Relaxed point defects in SnMg22Te24 (Amm2)

Each is one defect in a periodic cell, named by the atoms that it adds and removes. Nearby atoms may have rearranged, and its site needn't be the most stable one. Unless it was free, the lattice is the bulk crystal's, which may come from another functional.

One interstitial Ag atom (AgMg44Sn2Te48), relaxed in r2SCAN with the lattice free:
95
Lattice="0 9.1294 0 0 0 12.9108 27.3735 -13.694 -19.3662" pbc="T T T"
Te 25.242 -9.111 -17.857
Te 25.163 -4.546 -17.77
Mg 25.079 -11.255 -16.221
Mg 25.079 -6.967 -16.221
Te 22.85 -6.782 -14.533
Te 22.85 -2.31 -14.533
Mg 22.786 -9.111 -13.015
Mg 18.274 -9.111 -12.909
Mg 18.253 -4.546 -12.902
Mg 22.857 -4.546 -12.835
Te 20.58 -9.111 -11.305
Te 25.104 -9.111 -11.321
Te 15.97 -4.546 -11.291
Te 20.53 -4.546 -11.285
Te 15.984 0.018 -11.298
Te 25.081 -4.546 -11.183
Mg 15.981 -6.83 -9.677
Mg 20.568 -6.829 -9.673
Mg 15.981 -2.263 -9.677
Mg 20.568 -2.264 -9.673
Mg 25.189 -11.429 -9.598
Mg 25.189 -6.793 -9.598
Te 22.848 -11.347 -8.06
Te 22.848 -6.875 -8.06
Te 13.691 -6.829 -8.068
Te 18.272 -6.833 -8.07
Te 13.691 -2.263 -8.068
Te 18.272 -2.26 -8.07
Mg 13.691 -4.546 -6.451
Mg 18.278 -4.546 -6.458
Mg 22.839 -4.546 -6.522
Mg 13.692 0.018 -6.452
Mg 18.266 -9.111 -6.447
Mg 9.127 0.018 -6.447
Mg 22.894 -9.111 -6.34
Te 20.583 -4.546 -4.858
Te 20.535 -9.111 -4.821
Te 11.397 -4.546 -4.843
Te 15.987 -4.546 -4.845
Te 6.85 0.018 -4.83
Te 11.41 0.018 -4.835
Te 15.976 0.018 -4.839
Mg 15.978 -6.828 -3.225
Mg 20.551 -6.822 -3.226
Mg 6.813 -2.264 -3.218
Mg 11.4 -2.265 -3.222
Mg 15.978 -2.264 -3.225
Mg 20.551 -2.27 -3.226
Mg 6.813 2.301 -3.218
Mg 11.4 2.302 -3.222
Te 13.69 -6.828 -1.613
Te 18.266 -6.825 -1.611
Te 9.109 -2.268 -1.615
Te 13.69 -2.264 -1.613
Te 18.266 -2.268 -1.611
Te 4.533 2.348 -1.605
Te 9.109 2.305 -1.615
Te 4.533 6.819 -1.605
Mg 4.541 0.018 -0.066
Mg 9.115 -4.546 0.009
Mg 13.689 -4.546 0.004
Mg 9.103 0.018 -0.002
Mg 13.689 0.018 0.005
Mg 4.487 4.583 0.116
Te 2.138 4.583 1.509
Te 11.405 -4.546 1.616
Te 2.217 0.018 1.596
Te 6.798 0.018 1.597
Te 11.394 0.018 1.611
Te 6.846 4.583 1.634
Mg 2.302 2.44 3.145
Mg 2.302 6.727 3.145
Mg 6.83 -2.258 3.229
Mg 11.402 -2.264 3.231
Mg 6.83 2.294 3.229
Mg 11.402 2.301 3.231
Te 9.115 -2.26 4.844
Te 4.531 -2.218 4.833
Te 0.004 2.175 4.829
Te 4.531 2.254 4.834
Te 9.115 2.297 4.844
Te 0.004 6.992 4.829
Sn 0.004 4.583 6.313
Mg 4.594 4.583 6.351
Mg 9.107 -4.546 6.457
Mg 4.524 0.018 6.532
Ag 0.004 0.018 6.64
Te 2.277 4.583 8.045
Te 6.801 4.583 8.061
Te 2.3 0.018 8.183
Mg 2.191 2.265 9.768
Mg 2.191 6.901 9.768
Te 0.004 2.716 11.456
Te 0.004 6.451 11.456
Sn 0.004 0.018 12.604
